Relaxed surfaces of LuInHg (P-62m)

Miller indices refer to the conventional cell with roughly a = 7.5 Å, c = 4.3 Å. A slab's termination, or an adsorbate's site, needn't be the most stable one. Unless it was free, the lattice is the bulk crystal's, which may come from another functional.

A (11-21) slab (12 Hg, 12 In and 12 Lu atoms), relaxed in r2SCAN with the first 18 atoms held:
36
Lattice="8.664 0 0 -0.9609 8.6105 0 0 0 25.2071" pbc="T T F"
Hg 5.456 2.87 10.468
Hg 2.247 5.74 10.468
Lu 3.795 0.21 10.706
Lu -0.212 3.795 10.706
In 7.017 0.645 11.199
In -0.137 7.045 11.199
Lu 5.244 5.862 11.415
Hg 1.124 1.256 11.892
In 3.071 3.433 11.853
Hg 7.703 5.382 13.316
Hg 4.495 8.252 13.316
Lu 6.042 2.722 13.554
Lu 2.036 6.307 13.554
In 3.071 0.946 14.047
In 0.6 3.157 14.047
Lu 7.491 8.374 14.262
Hg 3.371 3.768 14.739
In 5.318 5.945 14.701
Hg 3.6 0.669 7.662
Hg 0.265 3.652 7.662
In 6.159 4.601 8.036
In 3.889 6.632 8.036
Lu 6.395 1.482 8.097
Lu 0.764 6.52 8.097
Lu 3.141 3.511 8.504
In 0.867 0.97 8.693
Hg 6.593 7.37 8.944
Hg 7.595 2.136 16.279
Hg 1.28 7.785 16.279
Lu 5.23 0.112 16.369
Lu -0.469 5.211 16.369
Lu 1.959 2.189 16.866
In 5.074 3.217 17.258
In 2.634 5.4 17.258
In 7.36 8.227 17.539
Hg 5.457 6.1 17.647

A (11-21) slab (24 Hg, 24 In and 24 Lu atoms), relaxed in r2SCAN with the first 24 atoms held:
72
Lattice="11.5533 0 0 0 12.9143 0 0 0 26.631" pbc="T T F"
Lu 7.865 0 11.415
Lu 2.088 6.457 11.415
Hg 1.685 0 11.892
In 4.606 0 11.853
Hg 7.462 6.457 11.892
In 10.383 6.457 11.853
Hg 9.147 2.152 13.316
Hg 3.371 4.305 13.316
Hg 3.371 8.61 13.316
Hg 9.147 10.762 13.316
Lu 6.058 2.688 13.554
Lu 0.281 3.769 13.554
Lu 0.281 9.145 13.554
Lu 6.058 10.226 13.554
In 2.753 1.658 14.047
In 8.53 4.799 14.047
In 8.53 8.115 14.047
In 2.753 11.256 14.047
Lu 11.236 0 14.262
Lu 5.459 6.457 14.262
Hg 5.056 0 14.739
In 7.977 0 14.701
In 2.2 6.457 14.701
Hg 10.833 6.457 14.739
Hg 2.858 2.242 7.766
Hg 8.635 4.215 7.766
In 7.537 1.476 7.96
In 1.76 4.982 7.96
In 1.874 8.138 7.981
In 7.65 11.234 7.981
Lu 11.182 2.7 8.12
Lu 5.405 3.757 8.12
Lu 5.311 9.13 8.169
Lu 11.088 10.241 8.169
Lu 4.749 0.068 8.62
Lu 10.525 6.389 8.62
In 7.186 6.611 8.718
In 1.409 12.76 8.718
Hg 9.913 0.043 8.836
Hg 4.136 6.414 8.836
Hg 5.927 2.153 10.516
Hg 0.15 4.304 10.516
Hg 0.072 8.578 10.451
Hg 5.849 10.793 10.451
Lu 8.437 9.125 10.558
Lu 2.66 10.246 10.558
Lu 2.724 2.674 10.762
Lu 8.5 3.783 10.762
In 10.925 1.592 11.155
In 5.149 4.866 11.155
In 5.11 8.065 11.162
In 10.887 11.307 11.162
Hg 6.557 8.64 16.139
Hg 0.78 10.731 16.139
Hg 0.886 2.213 16.252
Hg 6.663 4.244 16.252
Lu 9.367 2.642 16.39
Lu 3.591 3.815 16.39
Lu 3.572 9.092 16.363
Lu 9.349 10.28 16.363
Lu 2.968 0.005 16.922
Lu 8.744 6.452 16.922
In 0.124 8.099 17.219
In 5.901 11.272 17.219
In 5.842 1.634 17.264
In 0.065 4.823 17.264
In 11.126 0.021 17.61
In 5.349 6.436 17.61
Hg 8.27 0.014 17.656
Hg 2.494 6.443 17.656
Hg 8.37 8.786 18.874
Hg 2.594 10.585 18.874

A (10-12) slab (36 Hg, 36 In and 36 Lu atoms), relaxed in r2SCAN:
108
Lattice="13.6474 0 0 0 14.9122 0 0 0 27.7668" pbc="T T F"
Hg 6.395 3.433 7.336
Hg 2.01 14.073 7.978
Lu 6.983 0.652 8.223
In 0.532 1.702 8.348
Hg 0.561 9.13 8.391
Hg 12.023 3.798 8.603
Hg 12.012 11.25 8.633
In 12.768 6.661 8.718
In 9.184 2.897 8.819
Lu 4.539 12.749 8.847
In 12.678 14.128 8.807
Lu 4.511 5.147 8.896
In 7.748 12.729 8.996
Lu 3.58 1.587 9.059
Lu 3.381 9.03 9.231
In 9.295 10.22 9.23
In 7.617 5.572 9.349
Hg 9.867 7.401 9.281
Hg 9.751 14.899 9.283
In 6.24 10.095 9.541
Lu 0.997 4.377 9.849
Lu 1.067 11.769 9.768
In 6.142 2.796 10.407
Lu 11.836 1.615 10.63
Hg 5.652 7.431 10.551
Lu 11.926 9.015 10.646
Hg 5.649 14.82 10.713
Lu 10.83 5.239 10.973
Lu 10.739 12.679 10.981
In 2.893 6.551 11.17
In 2.932 14.005 11.248
Hg 3.711 11.155 11.281
Hg 3.582 3.672 11.353
In 1.385 1.764 11.542
Hg 8.366 3.784 11.748
In 1.444 9.267 11.723
Lu 8.26 8.134 11.808
Hg 8.086 11.234 11.756
Lu 8.254 0.664 11.923
In 13.547 14.006 11.936
In 13.558 6.579 12.005
Hg 13.109 11.207 12.423
Hg 13.104 3.763 12.473
Lu 5.76 5.288 12.764
Lu 5.708 12.729 12.873
Lu 4.692 8.989 13.104
Hg 11.007 14.899 13.094
Lu 4.636 1.499 13.212
Hg 11.02 7.459 13.167
In 10.508 10.261 13.321
In 10.542 2.807 13.376
Lu 2.14 4.363 13.883
In 8.964 5.646 13.883
Hg 2.14 7.393 13.883
Lu 2.14 11.838 13.883
In 8.964 13.045 13.883
Hg 2.14 14.903 13.883
In 7.386 2.807 14.391
In 7.419 10.261 14.446
Lu 13.292 1.499 14.555
Hg 6.908 7.459 14.599
Lu 13.235 8.989 14.662
Hg 6.92 14.899 14.673
Lu 12.219 12.729 14.894
Lu 12.167 5.288 15.003
Hg 4.824 3.763 15.294
Hg 4.818 11.207 15.344
Lu 9.674 0.664 15.844
In 4.369 6.579 15.762
In 4.381 14.006 15.831
Hg 9.562 3.784 16.019
Lu 9.668 8.134 15.959
In 2.837 9.267 16.044
Hg 9.842 11.234 16.01
In 2.895 1.764 16.225
Hg 0.698 3.672 16.414
Hg 0.569 11.155 16.486
In 1.348 14.005 16.519
In 1.387 6.551 16.597
Lu 7.098 5.239 16.794
Lu 7.188 12.679 16.786
Lu 6.092 1.615 17.136
Lu 6.002 9.015 17.121
Hg 12.279 14.82 17.053
Hg 12.276 7.431 17.215
In 11.785 2.796 17.36
Lu 3.283 4.377 17.917
Lu 3.214 11.769 17.999
In 11.688 10.095 18.226
In 10.31 5.572 18.418
Hg 8.061 7.401 18.486
Lu 0.9 9.03 18.536
In 8.633 10.22 18.537
Hg 8.177 14.899 18.483
Lu 0.7 1.587 18.708
In 10.179 12.729 18.771
In 8.743 2.897 18.948
Lu 13.416 5.147 18.871
Lu 13.389 12.749 18.92
In 5.16 6.661 19.049
In 5.25 14.128 18.96
Hg 5.915 11.25 19.134
Hg 5.905 3.798 19.164
In 3.749 1.702 19.419
Hg 3.719 9.13 19.376
Lu 10.944 0.652 19.544
Hg 2.27 14.073 19.789
Hg 11.532 3.433 20.431

A (20-21) slab (12 Hg, 12 In and 12 Lu atoms), relaxed in r2SCAN with the first 15 atoms held:
36
Lattice="7.4561 0 0 3.728 10.9352 0 0 0 24.796" pbc="T T F"
In 0.957 0.979 10.627
In 4.685 6.395 10.697
Hg 3.728 9.155 10.662
Lu 6.832 9.155 10.662
Lu 5.904 3.368 11.098
Hg 7.456 6.103 11.096
In 5.542 0 11.965
Hg 3.728 4.832 12.833
Lu 9.632 7.567 12.831
In 8.413 4.54 13.232
Lu 3.104 1.781 13.268
Hg 7.456 1.781 13.268
In 4.685 9.956 13.303
Lu 5.904 6.929 13.704
Hg 7.456 9.664 13.702
In 4.646 2.817 7.705
In 4.498 8.57 7.652
Hg 7.39 9.023 7.719
Lu 2.212 0.702 7.79
Hg 3.831 5.614 7.836
Lu 6.753 5.603 8.281
Hg 7.486 2.713 8.404
Lu 9.679 10.873 8.538
In 9.316 7.337 9.11
Lu 2.23 4.064 10.069
Hg 3.784 1.397 10.232
In 5.603 3.577 14.734
Lu 5.952 0.121 15.381
Hg 3.662 8.323 15.539
Lu 3.151 5.334 15.736
Hg 7.622 5.282 16.003
Hg 3.692 1.942 16.225
In 8.275 8.166 16.16
Lu 5.884 10.342 16.199
In 8.243 2.405 16.266
In 5.617 7.003 17.259

A (10-11) slab (9 Hg, 9 In and 9 Lu atoms), relaxed in r2SCAN with the first 11 atoms held:
27
Lattice="7.4561 0 0 3.728 7.8209 0 0 0 25.8645" pbc="T T F"
Lu 9.632 6.846 10.958
In 5.542 2.49 11.263
Lu 5.904 5.954 11.568
In 0.957 1.121 12.199
Hg 3.728 0.713 12.478
Lu 3.104 3.734 13.085
Hg 7.456 3.734 13.085
Hg 3.728 6.756 13.692
In 8.413 6.348 13.971
Lu 5.904 1.515 14.601
In 5.542 4.979 14.906
In 5.483 0.447 7.655
In 4.397 6.511 8.13
Lu 5.845 3.664 8.307
Hg 7.328 6.376 8.851
Hg 7.575 1.264 9.432
Lu 3.117 1.391 9.557
In 8.398 3.935 10.145
Hg 3.694 4.426 10.1
Lu 2.273 0.43 15.273
In 8.386 3.466 15.908
Hg 3.662 2.972 16.129
Lu 2.981 5.944 16.509
Hg 7.408 6.099 16.943
Hg 7.437 0.897 17.172
Lu 5.926 3.549 17.738
In 4.557 0.785 17.965

A (0001) slab (18 Hg, 18 In and 18 Lu atoms), relaxed in r2SCAN:
54
Lattice="7.4561 0 0 0 12.9143 0 0 0 28.4778" pbc="T T F"
Hg 7.427 4.478 8.054
Hg 3.657 2.152 8.16
In 4.341 5.146 8.331
In 0.777 1.422 8.427
In 5.713 12.855 8.393
Hg 4.563 8.029 8.462
Hg 0.802 11.258 8.531
Lu 5.889 2.772 10.01
Lu 2.079 3.867 10.038
Lu 2.168 9.093 10.029
Lu 5.827 10.203 10.035
Lu 3.048 12.702 9.956
Lu 6.705 6.537 10.075
In 5.609 0.022 11.779
In 0.86 1.544 11.779
In 4.531 4.934 11.818
In 1.868 6.492 11.868
In 4.58 8.018 12.01
In 0.863 11.327 11.964
Hg 3.659 2.139 12.118
Hg 7.384 4.35 12.16
Hg 7.42 8.626 12.215
Hg 3.692 10.741 12.2
Lu 5.869 2.652 14.146
Lu 3.004 0.006 14.2
Lu 2.134 3.8 14.186
Hg 7.358 12.91 14.195
Hg 3.63 6.453 14.283
Lu 6.732 6.463 14.278
Lu 2.141 9.11 14.332
Lu 5.862 10.257 14.292
Hg 3.692 2.169 16.263
Hg 7.42 4.284 16.278
Hg 3.656 10.807 16.318
Hg 7.387 8.596 16.36
In 0.852 1.561 16.468
In 4.591 4.87 16.514
In 5.596 0.035 16.609
In 1.881 6.479 16.699
In 4.588 8.001 16.699
In 0.803 11.391 16.66
Lu 2.977 0.08 18.403
Lu 5.896 2.636 18.449
Lu 2.099 3.746 18.443
Lu 5.807 10.325 18.44
Lu 6.776 6.244 18.522
Lu 2.161 9.23 18.467
Hg 4.53 4.801 19.947
Hg 0.835 1.572 20.016
In 1.985 6.397 20.085
In 4.505 7.879 20.051
In 0.612 11.603 20.147
Hg 7.385 8.609 20.318
Hg 3.699 10.935 20.424
